Sr2Pb4O4BrCl3 (P1)

This crystal was built from SrPb2O2Cl2 (C2/m; itself a constructed crystal) by replacing 25% of the Cl by Br in an ordered pattern.

The geometry is from r2SCAN+rVV10 (VASP, 520 eV cutoff). Single-point runs followed with the hybrid HSE06 (VASP). Values from rev-vdW-DF2 (VASP) follow a separate relaxation.

Computing times, on virtual CPUs of a shared Intel Xeon server
Method | k-points | One run
r2SCAN+rVV10 (VASP) | 4×4×4 | 4.2 min on 16 CPUs
rev-vdW-DF2 (VASP) | 4×4×4 | 3.4 min on 12 CPUs
B1WC (VASP) | 2×2×2 | 2.9 min on 16 CPUs
HSE06 (VASP) | 2×2×2 | 3 min on 16 CPUs
One run is the wall time to compute the 14-atom cell from scratch, at fixed geometry with those k-points, plus any analysis of its bands, orbitals and charges, which differs between methods.

Spin-orbit coupling is left out of the properties listed below, though the crystal holds Pb. The formation energy's elemental references include the Br2 molecule.

Band gap (eV): r2SCAN+rVV10 gives 2.73, HSE06 gives 3.37, rev-vdW-DF2 gives 2.39
Formation energy (eV/atom): r2SCAN+rVV10 gives −1.942, rev-vdW-DF2 gives −1.844
Volume per atom (Å³): r2SCAN+rVV10 gives 24.26, rev-vdW-DF2 gives 24.68
Harmonic-mean electron mass (m_e): r2SCAN+rVV10 gives 0.553
Harmonic-mean hole mass (m_e): r2SCAN+rVV10 gives 2.67

In r2SCAN+rVV10 the gap is indirect; the valence edge is mainly O p and Pb s; the conduction edge is mainly Pb p.

The crystal is triclinic (P1). Its primitive cell in POSCAR format:
Sr2Pb4O4BrCl3
1.0
-1.8888 -1.9523 -6.3929
-6.7329 1.9517 0.2369
0.0008 7.8091 -0.0002
O Br Cl Sr Pb
4 1 3 2 4
Direct
0.9242 0.6621 0.0649
0.9278 0.6612 0.5674
0.0743 0.3342 0.936
0.0747 0.3342 0.4341
0.3358 0.8373 0.8756
0.3069 0.8227 0.3699
0.6825 0.1816 0.1267
0.6867 0.177 0.6259
0.9907 0.0016 0
0.9945 0 0.4957
0.2339 0.4167 0.7041
0.232 0.4221 0.2028
0.7681 0.5742 0.2999
0.7678 0.575 0.7969